Relaxed structures: P4/mmm MnPd(001) on P41212 MgAs4(101)

6 cells of MnPd(001) on 1 of MgAs4(101), with [010] along [010]; the film is strained by −1.8% and −5.0% in the plane and +3.7% along its normal. The learned potential PET-MAD placed the film on the substrate, for up to three pairs of terminations. DFT then relaxed up to 6 Å on each side of the interface, with the rest of the substrate held and the rest of the film rigid, and the same atoms of each slab alone.

The interface (80 As, 20 Mg, 48 Mn and 48 Pd atoms), relaxed in r2SCAN+rVV10:
196
Lattice="5.4005 0 0 0 16.7407 0 0 0 53.76" pbc="T T F"
As 3.872 11.186 7.066
As 1.795 9.969 7.658
Mg 3.457 13.554 7.924
As 3.459 7.028 8.014
As 4.967 15.616 8.127
As 3.13 0.375 8.739
Mg 1.839 5.092 8.72
As 0.053 11.122 9.01
As 4.634 2.116 9.499
As 5.028 6.156 9.632
As 2.585 8.676 9.579
As 1.461 13.088 9.554
As 2.719 3.311 10.292
As 0.229 14.995 10.383
As 0.662 7.936 10.904
As 2.185 16.362 10.912
Mg 4.372 10.046 11.27
As 3.651 5.218 11.459
As 2.756 12.34 11.498
Mg 0.918 1.871 11.674
Mg 3.713 14.766 12.482
As 0.124 4.321 12.633
As 0.946 11.466 12.863
Mg 1.634 6.549 13.032
As 4.862 0.358 13.285
As 3.238 8.728 13.285
As 3.061 1.871 13.899
As 5.277 13.215 14.17
As 1.754 14.674 14.623
As 4.455 3.734 14.737
As 5.04 7.905 14.695
As 2.34 10.503 14.664
As 2.577 5.192 15.189
As 0.361 16.536 15.461
As 2.162 1.309 16.075
As 0.538 9.679 16.075
Mg 4.334 11.858 16.328
As 3.646 6.942 16.496
As 2.824 14.087 16.726
Mg 1.066 3.671 16.865
Mg 3.766 16.479 17.606
As 0.124 6.063 17.745
As 0.946 13.208 17.975
Mg 1.634 8.292 18.143
As 4.862 2.1 18.396
As 3.238 10.47 18.397
As 3.061 3.614 19.011
As 5.277 14.957 19.282
As 1.754 16.416 19.734
As 4.455 5.476 19.848
As 5.04 9.647 19.807
As 2.34 12.245 19.776
As 2.577 6.935 20.301
As 0.361 1.537 20.572
As 2.162 3.051 21.187
As 0.538 11.422 21.186
Mg 4.334 13.6 21.44
As 3.646 8.684 21.608
As 2.824 15.829 21.838
Mg 1.066 5.413 21.977
Mg 3.766 1.48 22.718
As 0.124 7.805 22.857
As 0.946 14.95 23.087
Mg 1.634 10.034 23.255
As 4.862 3.843 23.508
As 3.238 12.213 23.508
As 3.061 5.356 24.122
As 5.277 16.699 24.394
As 1.754 1.417 24.846
As 5.04 11.389 24.919
As 2.34 13.987 24.888
As 4.455 7.218 24.96
As 2.577 8.677 25.413
As 0.361 3.28 25.684
As 2.162 4.793 26.298
As 0.538 13.164 26.298
Mg 4.334 15.342 26.551
As 3.646 10.426 26.72
As 2.834 0.786 26.913
Mg 1.007 7.093 27.088
As 5.38 9.379 28.013
Mg 3.349 3.169 28.154
As 0.898 0.143 28.254
Mg 1.603 11.555 28.367
As 3.196 13.815 28.71
As 0.601 2.434 29.013
As 4.299 5.459 29.51
As 2.548 7.116 29.589
As 3.536 9.356 29.576
As 2.838 16.056 29.605
As 5.304 13.316 29.8
Mg 4.839 10.785 31.215
Mg 4.749 2.338 31.286
As 4.848 16.373 31.913
As 2.09 2.444 31.971
As 4.723 5.1 31.954
As 2.002 7.515 32.045
As 1.977 10.797 32.035
As 2.054 15.915 31.973
As 4.769 13.266 32.172
Mn 3.37 9.171 33.535
Mn 3.39 0.856 33.612
Mn 0.72 3.68 33.646
Mn 0.651 9.18 33.568
Mn 0.751 0.927 33.659
Mn 3.416 3.673 33.689
Mn 0.649 6.346 33.679
Mn 3.395 6.344 33.671
Mn 3.362 11.943 33.735
Mn 0.691 14.734 33.703
Mn 3.436 14.752 33.671
Mn 0.691 11.954 33.787
Pd 4.756 2.234 35.524
Pd 2.033 7.797 35.513
Pd 4.728 7.804 35.482
Pd 4.724 10.541 35.541
Pd 2.059 16.177 35.549
Pd 4.759 16.195 35.536
Pd 2.062 2.226 35.561
Pd 2.045 5.009 35.554
Pd 4.748 5.008 35.579
Pd 2.031 10.551 35.577
Pd 2.047 13.384 35.564
Pd 4.741 13.371 35.605
Mn 0.701 0.828 37.405
Mn 3.406 0.829 37.405
Mn 0.699 3.61 37.415
Mn 3.399 3.613 37.422
Mn 0.692 6.416 37.404
Mn 3.394 6.414 37.401
Mn 0.684 9.17 37.41
Mn 3.39 9.169 37.415
Mn 0.691 11.963 37.412
Mn 3.389 11.964 37.415
Mn 0.697 14.782 37.411
Mn 3.398 14.785 37.416
Pd 2.045 2.215 39.277
Pd 4.745 2.215 39.277
Pd 2.045 5.005 39.277
Pd 4.745 5.005 39.277
Pd 2.045 7.795 39.277
Pd 4.745 7.795 39.277
Pd 2.045 10.585 39.277
Pd 4.745 10.585 39.277
Pd 2.045 13.375 39.277
Pd 4.745 13.375 39.277
Pd 2.045 16.165 39.277
Pd 4.745 16.165 39.277
Mn 0.695 0.82 41.144
Mn 3.395 0.82 41.144
Mn 0.695 3.61 41.144
Mn 3.395 3.61 41.144
Mn 0.695 6.4 41.144
Mn 3.395 6.4 41.144
Mn 0.695 9.19 41.144
Mn 3.395 9.19 41.144
Mn 0.695 11.98 41.144
Mn 3.395 11.98 41.144
Mn 0.695 14.77 41.144
Mn 3.395 14.77 41.144
Pd 2.045 2.215 43.011
Pd 4.745 2.215 43.011
Pd 2.045 5.005 43.011
Pd 4.745 5.005 43.011
Pd 2.045 7.795 43.011
Pd 4.745 7.795 43.011
Pd 2.045 10.585 43.011
Pd 4.745 10.585 43.011
Pd 2.045 13.375 43.011
Pd 4.745 13.375 43.011
Pd 2.045 16.165 43.011
Pd 4.745 16.165 43.011
Mn 0.695 0.82 44.878
Mn 3.395 0.82 44.878
Mn 0.695 3.61 44.878
Mn 3.395 3.61 44.878
Mn 0.695 6.4 44.878
Mn 3.395 6.4 44.878
Mn 0.695 9.19 44.878
Mn 3.395 9.19 44.878
Mn 0.695 11.98 44.878
Mn 3.395 11.98 44.878
Mn 0.695 14.77 44.878
Mn 3.395 14.77 44.878
Pd 2.045 2.215 46.745
Pd 4.745 2.215 46.745
Pd 2.045 5.005 46.745
Pd 4.745 5.005 46.745
Pd 2.045 7.795 46.745
Pd 4.745 7.795 46.745
Pd 2.045 10.585 46.745
Pd 4.745 10.585 46.745
Pd 2.045 13.375 46.745
Pd 4.745 13.375 46.745
Pd 2.045 16.165 46.745
Pd 4.745 16.165 46.745

The strained slab of P4/mmm MnPd(001) alone (48 Mn and 48 Pd atoms), relaxed in r2SCAN+rVV10:
96
Lattice="5.4005 0 0 0 16.7407 0 0 0 26.88" pbc="T T F"
Mn 0.703 0.805 6.903
Mn 3.403 0.805 6.903
Mn 0.703 3.595 6.903
Mn 3.403 3.595 6.903
Mn 0.703 6.385 6.903
Mn 3.403 6.385 6.903
Mn 0.703 9.175 6.903
Mn 3.403 9.175 6.903
Mn 0.703 11.965 6.903
Mn 3.403 11.965 6.903
Mn 0.703 14.755 6.903
Mn 3.403 14.755 6.903
Pd 2.053 2.2 8.756
Pd 4.753 2.2 8.756
Pd 2.053 4.99 8.756
Pd 4.753 4.99 8.756
Pd 2.053 7.78 8.756
Pd 4.753 7.78 8.756
Pd 2.053 10.57 8.756
Pd 4.753 10.57 8.756
Pd 2.053 13.36 8.756
Pd 4.753 13.36 8.756
Pd 2.053 16.15 8.756
Pd 4.753 16.15 8.756
Mn 0.703 0.805 10.644
Mn 3.403 0.805 10.644
Mn 0.703 3.595 10.644
Mn 3.403 3.595 10.644
Mn 0.703 6.385 10.644
Mn 3.403 6.385 10.644
Mn 0.703 9.175 10.644
Mn 3.403 9.175 10.644
Mn 0.703 11.965 10.644
Mn 3.403 11.965 10.644
Mn 0.703 14.755 10.644
Mn 3.403 14.755 10.644
Pd 2.053 2.2 12.507
Pd 4.753 2.2 12.507
Pd 2.053 4.99 12.507
Pd 4.753 4.99 12.507
Pd 2.053 7.78 12.507
Pd 4.753 7.78 12.507
Pd 2.053 10.57 12.507
Pd 4.753 10.57 12.507
Pd 2.053 13.36 12.507
Pd 4.753 13.36 12.507
Pd 2.053 16.15 12.507
Pd 4.753 16.15 12.507
Mn 0.703 0.805 14.373
Mn 3.403 0.805 14.373
Mn 0.703 3.595 14.373
Mn 3.403 3.595 14.373
Mn 0.703 6.385 14.373
Mn 3.403 6.385 14.373
Mn 0.703 9.175 14.373
Mn 3.403 9.175 14.373
Mn 0.703 11.965 14.373
Mn 3.403 11.965 14.373
Mn 0.703 14.755 14.373
Mn 3.403 14.755 14.373
Pd 2.053 2.2 16.24
Pd 4.753 2.2 16.24
Pd 2.053 4.99 16.24
Pd 4.753 4.99 16.24
Pd 2.053 7.78 16.24
Pd 4.753 7.78 16.24
Pd 2.053 10.57 16.24
Pd 4.753 10.57 16.24
Pd 2.053 13.36 16.24
Pd 4.753 13.36 16.24
Pd 2.053 16.15 16.24
Pd 4.753 16.15 16.24
Mn 0.703 0.805 18.107
Mn 3.403 0.805 18.107
Mn 0.703 3.595 18.107
Mn 3.403 3.595 18.107
Mn 0.703 6.385 18.107
Mn 3.403 6.385 18.107
Mn 0.703 9.175 18.107
Mn 3.403 9.175 18.107
Mn 0.703 11.965 18.107
Mn 3.403 11.965 18.107
Mn 0.703 14.755 18.107
Mn 3.403 14.755 18.107
Pd 2.053 2.2 19.974
Pd 4.753 2.2 19.974
Pd 2.053 4.99 19.974
Pd 4.753 4.99 19.974
Pd 2.053 7.78 19.974
Pd 4.753 7.78 19.974
Pd 2.053 10.57 19.974
Pd 4.753 10.57 19.974
Pd 2.053 13.36 19.974
Pd 4.753 13.36 19.974
Pd 2.053 16.15 19.974
Pd 4.753 16.15 19.974

The interface (80 As, 20 Mg, 48 Mn and 48 Pd atoms), relaxed in r2SCAN+rVV10:
196
Lattice="5.4005 0 0 0 16.7407 0 0 0 53.76" pbc="T T F"
As 5.225 2.978 7.203
Mg 0.984 0.729 7.489
As 3.163 6.896 7.935
As 4.896 15.334 7.989
Mg 1.516 4.723 8.22
As 0.354 9.462 8.404
As 3.266 0.215 8.757
As 5.265 11.658 8.887
As 1.867 12.971 9.329
As 4.599 2.192 9.433
As 4.891 6.103 9.445
As 2.426 8.657 9.446
As 2.619 3.394 10.162
As 0.437 14.798 10.175
As 0.49 7.893 10.755
As 2.222 16.315 10.859
Mg 4.312 10.128 11.08
As 3.618 5.212 11.351
As 2.816 12.314 11.46
Mg 1.041 1.891 11.653
Mg 3.815 14.707 12.323
As 0.124 4.321 12.512
As 0.946 11.466 12.742
Mg 1.634 6.549 12.91
As 4.862 0.358 13.163
As 3.238 8.728 13.163
As 3.061 1.871 13.777
As 5.277 13.215 14.049
As 2.34 10.503 14.542
As 1.754 14.674 14.501
As 4.455 3.734 14.615
As 5.04 7.905 14.574
As 2.577 5.192 15.067
As 0.361 16.536 15.339
As 2.162 1.309 15.953
As 0.538 9.679 15.953
Mg 4.334 11.858 16.206
As 3.646 6.942 16.374
As 2.824 14.087 16.604
Mg 1.066 3.671 16.744
Mg 3.766 16.479 17.484
As 0.124 6.063 17.623
As 0.946 13.208 17.853
Mg 1.634 8.292 18.022
As 4.862 2.1 18.275
As 3.238 10.47 18.275
As 3.061 3.614 18.889
As 5.277 14.957 19.16
As 1.754 16.416 19.613
As 4.455 5.476 19.727
As 5.04 9.647 19.685
As 2.34 12.245 19.654
As 2.577 6.935 20.179
As 0.361 1.537 20.451
As 2.162 3.051 21.065
As 0.538 11.422 21.065
Mg 4.334 13.6 21.318
As 3.646 8.684 21.486
As 2.824 15.829 21.716
Mg 1.066 5.413 21.855
Mg 3.766 1.48 22.596
As 0.124 7.805 22.735
As 0.946 14.95 22.965
Mg 1.634 10.034 23.133
As 4.862 3.843 23.387
As 3.238 12.213 23.387
As 3.061 5.356 24.001
As 5.277 16.699 24.272
As 1.754 1.417 24.724
As 4.455 7.218 24.838
As 5.04 11.389 24.797
As 2.34 13.987 24.766
As 2.577 8.677 25.291
As 0.361 3.28 25.562
As 2.162 4.793 26.177
As 0.538 13.164 26.176
Mg 4.334 15.342 26.43
As 3.646 10.426 26.598
As 2.85 0.862 26.836
Mg 0.981 7.107 26.884
Mg 3.773 3.323 27.714
As 0.063 9.441 27.862
As 1.005 0.007 28.156
Mg 1.465 11.687 28.257
As 3.267 13.687 28.467
As 4.692 6.114 28.684
As 3.841 8.276 29.282
As 0.137 2.02 29.368
As 1.766 3.769 29.486
As 2.89 15.83 29.502
As 5.327 13.411 29.67
Mg 5.194 5.091 30.963
Mg 5.057 15.515 31.256
As 4.681 9.317 31.548
As 1.751 9.949 31.537
As 2.181 6.934 31.773
As 5.027 1.459 31.886
As 2.353 3.974 31.892
As 2.274 15.405 31.937
As 4.905 12.667 31.976
Mn 0.851 8.364 33.434
Mn 3.542 11.066 33.359
Mn 0.927 2.79 33.546
Mn 3.66 5.578 33.502
Mn 3.554 8.278 33.497
Mn 0.884 11.21 33.515
Mn 3.618 0.037 33.589
Mn 0.926 0.054 33.599
Mn 3.672 2.755 33.578
Mn 0.915 5.578 33.557
Mn 0.896 13.991 33.586
Mn 3.575 13.992 33.584
Pd 2.272 1.418 35.429
Pd 2.28 4.198 35.423
Pd 4.978 4.21 35.401
Pd 2.241 6.987 35.41
Pd 4.947 6.991 35.388
Pd 2.228 9.768 35.372
Pd 4.922 9.759 35.352
Pd 2.249 12.545 35.371
Pd 4.937 12.541 35.422
Pd 4.954 15.363 35.436
Pd 4.975 1.417 35.475
Pd 2.251 15.357 35.473
Mn 0.908 0.012 37.3
Mn 3.607 0.015 37.295
Mn 0.916 2.821 37.288
Mn 3.615 2.82 37.292
Mn 0.906 5.593 37.279
Mn 3.61 5.597 37.274
Mn 0.894 8.389 37.263
Mn 3.597 8.389 37.265
Mn 0.896 11.159 37.261
Mn 3.593 11.163 37.265
Mn 0.901 13.935 37.273
Mn 3.603 13.944 37.282
Pd 2.254 1.407 39.144
Pd 4.954 1.407 39.144
Pd 2.254 4.197 39.144
Pd 4.954 4.197 39.144
Pd 2.254 6.987 39.144
Pd 4.954 6.987 39.144
Pd 2.254 9.777 39.144
Pd 4.954 9.777 39.144
Pd 2.254 12.568 39.144
Pd 4.954 12.568 39.144
Pd 2.254 15.358 39.144
Pd 4.954 15.358 39.144
Mn 0.904 0.012 41.011
Mn 3.604 0.012 41.011
Mn 0.904 2.802 41.011
Mn 3.604 2.802 41.011
Mn 0.904 5.592 41.011
Mn 3.604 5.592 41.011
Mn 0.904 8.382 41.011
Mn 3.604 8.382 41.011
Mn 0.904 11.172 41.011
Mn 3.604 11.172 41.011
Mn 0.904 13.963 41.011
Mn 3.604 13.963 41.011
Pd 2.254 1.407 42.878
Pd 4.954 1.407 42.878
Pd 2.254 4.197 42.878
Pd 4.954 4.197 42.878
Pd 2.254 6.987 42.878
Pd 4.954 6.987 42.878
Pd 2.254 9.777 42.878
Pd 4.954 9.777 42.878
Pd 2.254 12.568 42.878
Pd 4.954 12.568 42.878
Pd 2.254 15.358 42.878
Pd 4.954 15.358 42.878
Mn 0.904 0.012 44.745
Mn 3.604 0.012 44.745
Mn 0.904 2.802 44.745
Mn 3.604 2.802 44.745
Mn 0.904 5.592 44.745
Mn 3.604 5.592 44.745
Mn 0.904 8.382 44.745
Mn 3.604 8.382 44.745
Mn 0.904 11.172 44.745
Mn 3.604 11.172 44.745
Mn 0.904 13.963 44.745
Mn 3.604 13.963 44.745
Pd 2.254 1.407 46.612
Pd 4.954 1.407 46.612
Pd 2.254 4.197 46.612
Pd 4.954 4.197 46.612
Pd 2.254 6.987 46.612
Pd 4.954 6.987 46.612
Pd 2.254 9.777 46.612
Pd 4.954 9.777 46.612
Pd 2.254 12.568 46.612
Pd 4.954 12.568 46.612
Pd 2.254 15.358 46.612
Pd 4.954 15.358 46.612

The interface (80 As, 20 Mg, 48 Mn and 48 Pd atoms), relaxed in r2SCAN+rVV10:
196
Lattice="5.4005 0 0 0 16.7407 0 0 0 53.76" pbc="T T F"
As 2.727 11.037 6.582
Mg 4.22 9.069 7.305
As 1.197 9.936 8.041
Mg 3.658 12.963 8.147
As 3.239 6.933 8.479
As 4.88 15.348 8.452
As 3.118 0.174 9.072
As 5.343 11.444 9.466
As 5.087 6.097 9.847
As 2.398 8.735 9.879
As 4.491 1.956 10.012
As 1.705 12.967 9.976
As 2.69 3.366 10.392
As 0.285 14.821 10.672
As 0.562 7.895 11.226
As 2.109 16.323 11.231
Mg 4.353 10.053 11.527
As 3.65 5.179 11.661
Mg 1.023 1.908 12.029
As 2.854 12.335 11.996
Mg 3.733 14.776 12.777
As 0.124 4.321 12.929
As 0.946 11.466 13.159
Mg 1.634 6.549 13.327
As 4.862 0.358 13.58
As 3.238 8.728 13.58
As 3.061 1.871 14.194
As 5.277 13.215 14.466
As 1.754 14.674 14.918
As 4.455 3.734 15.032
As 5.04 7.905 14.991
As 2.34 10.503 14.96
As 2.577 5.192 15.485
As 0.361 16.536 15.756
As 2.162 1.309 16.37
As 0.538 9.679 16.37
Mg 4.334 11.858 16.623
As 3.646 6.942 16.792
As 2.824 14.087 17.022
Mg 1.066 3.671 17.161
Mg 3.766 16.479 17.901
As 0.124 6.063 18.041
As 0.946 13.208 18.271
Mg 1.634 8.292 18.439
As 4.862 2.1 18.692
As 3.238 10.47 18.692
As 3.061 3.614 19.306
As 5.277 14.957 19.578
As 1.754 16.416 20.03
As 4.455 5.476 20.144
As 5.04 9.647 20.103
As 2.34 12.245 20.071
As 2.577 6.935 20.596
As 0.361 1.537 20.868
As 2.162 3.051 21.482
As 0.538 11.422 21.482
Mg 4.334 13.6 21.735
As 3.646 8.684 21.903
As 2.824 15.829 22.133
Mg 1.066 5.413 22.273
Mg 3.766 1.48 23.013
As 0.124 7.805 23.152
As 0.946 14.95 23.383
Mg 1.634 10.034 23.551
As 4.862 3.843 23.804
As 3.238 12.213 23.804
As 3.061 5.356 24.418
As 5.277 16.699 24.689
As 1.754 1.417 25.142
As 5.04 11.389 25.214
As 2.34 13.987 25.183
As 4.455 7.218 25.256
As 2.577 8.677 25.708
As 0.361 3.28 25.98
As 2.162 4.793 26.594
As 0.538 13.164 26.594
Mg 4.334 15.342 26.847
As 3.646 10.426 27.015
As 2.777 0.894 27.28
Mg 1.019 7.069 27.487
Mg 3.822 3.273 28.183
As 0.056 9.445 28.268
As 0.926 16.512 28.413
Mg 1.629 11.649 28.602
As 3.435 13.758 28.946
As 4.774 5.444 29.567
As 2.884 6.947 29.801
As 3.671 9.29 29.904
As 4.706 0.869 29.97
As 2.689 15.823 30.038
As 0.064 13.312 30.182
Mg 5.196 15.323 31.841
Mg 5.114 9.744 31.933
As 5.056 4.537 31.951
As 2.096 3.829 32.133
As 2.406 6.836 32.378
As 5.126 1.205 32.542
As 5.028 12.44 32.538
As 2.297 9.755 32.569
As 2.429 15.2 32.627
Mn 3.727 2.704 34.033
Mn 1.03 5.436 34.005
Mn 3.771 5.444 33.964
Mn 1.071 2.652 34.129
Mn 3.717 8.246 34.134
Mn 0.97 8.231 34.152
Mn 3.677 11.046 34.206
Mn 0.984 11.058 34.242
Mn 1.026 13.775 34.218
Mn 3.748 13.789 34.237
Mn 1.062 16.602 34.203
Mn 3.75 16.614 34.19
Pd 5.064 6.817 35.949
Pd 2.401 1.283 35.997
Pd 5.092 1.286 36.029
Pd 2.392 4.068 35.974
Pd 5.084 4.069 35.957
Pd 2.367 6.823 35.972
Pd 5.048 9.615 36.027
Pd 2.353 9.619 36.067
Pd 2.366 12.417 36.064
Pd 5.063 12.409 36.112
Pd 2.389 15.215 36.074
Pd 5.089 15.217 36.05
Mn 1.037 2.675 37.867
Mn 3.735 2.671 37.873
Mn 1.024 5.448 37.861
Mn 3.729 5.447 37.868
Mn 1.013 8.208 37.877
Mn 3.72 8.207 37.878
Mn 1.018 11.001 37.914
Mn 3.717 11.001 37.914
Mn 1.027 13.828 37.913
Mn 3.725 13.829 37.917
Mn 1.035 16.633 37.889
Mn 3.736 16.628 37.894
Pd 2.376 1.261 39.756
Pd 5.076 1.261 39.756
Pd 2.376 4.051 39.756
Pd 5.076 4.051 39.756
Pd 2.376 6.841 39.756
Pd 5.076 6.841 39.756
Pd 2.376 9.631 39.756
Pd 5.076 9.631 39.756
Pd 2.376 12.421 39.756
Pd 5.076 12.421 39.756
Pd 2.376 15.211 39.756
Pd 5.076 15.211 39.756
Mn 1.026 2.656 41.623
Mn 3.726 2.656 41.623
Mn 1.026 5.446 41.623
Mn 3.726 5.446 41.623
Mn 1.026 8.236 41.623
Mn 3.726 8.236 41.623
Mn 1.026 11.026 41.623
Mn 3.726 11.026 41.623
Mn 1.026 13.816 41.623
Mn 3.726 13.816 41.623
Mn 1.026 16.606 41.623
Mn 3.726 16.606 41.623
Pd 2.376 1.261 43.489
Pd 5.076 1.261 43.489
Pd 2.376 4.051 43.489
Pd 5.076 4.051 43.489
Pd 2.376 6.841 43.489
Pd 5.076 6.841 43.489
Pd 2.376 9.631 43.489
Pd 5.076 9.631 43.489
Pd 2.376 12.421 43.489
Pd 5.076 12.421 43.489
Pd 2.376 15.211 43.489
Pd 5.076 15.211 43.489
Mn 1.026 2.656 45.356
Mn 3.726 2.656 45.356
Mn 1.026 5.446 45.356
Mn 3.726 5.446 45.356
Mn 1.026 8.236 45.356
Mn 3.726 8.236 45.356
Mn 1.026 11.026 45.356
Mn 3.726 11.026 45.356
Mn 1.026 13.816 45.356
Mn 3.726 13.816 45.356
Mn 1.026 16.606 45.356
Mn 3.726 16.606 45.356
Pd 2.376 1.261 47.223
Pd 5.076 1.261 47.223
Pd 2.376 4.051 47.223
Pd 5.076 4.051 47.223
Pd 2.376 6.841 47.223
Pd 5.076 6.841 47.223
Pd 2.376 9.631 47.223
Pd 5.076 9.631 47.223
Pd 2.376 12.421 47.223
Pd 5.076 12.421 47.223
Pd 2.376 15.211 47.223
Pd 5.076 15.211 47.223
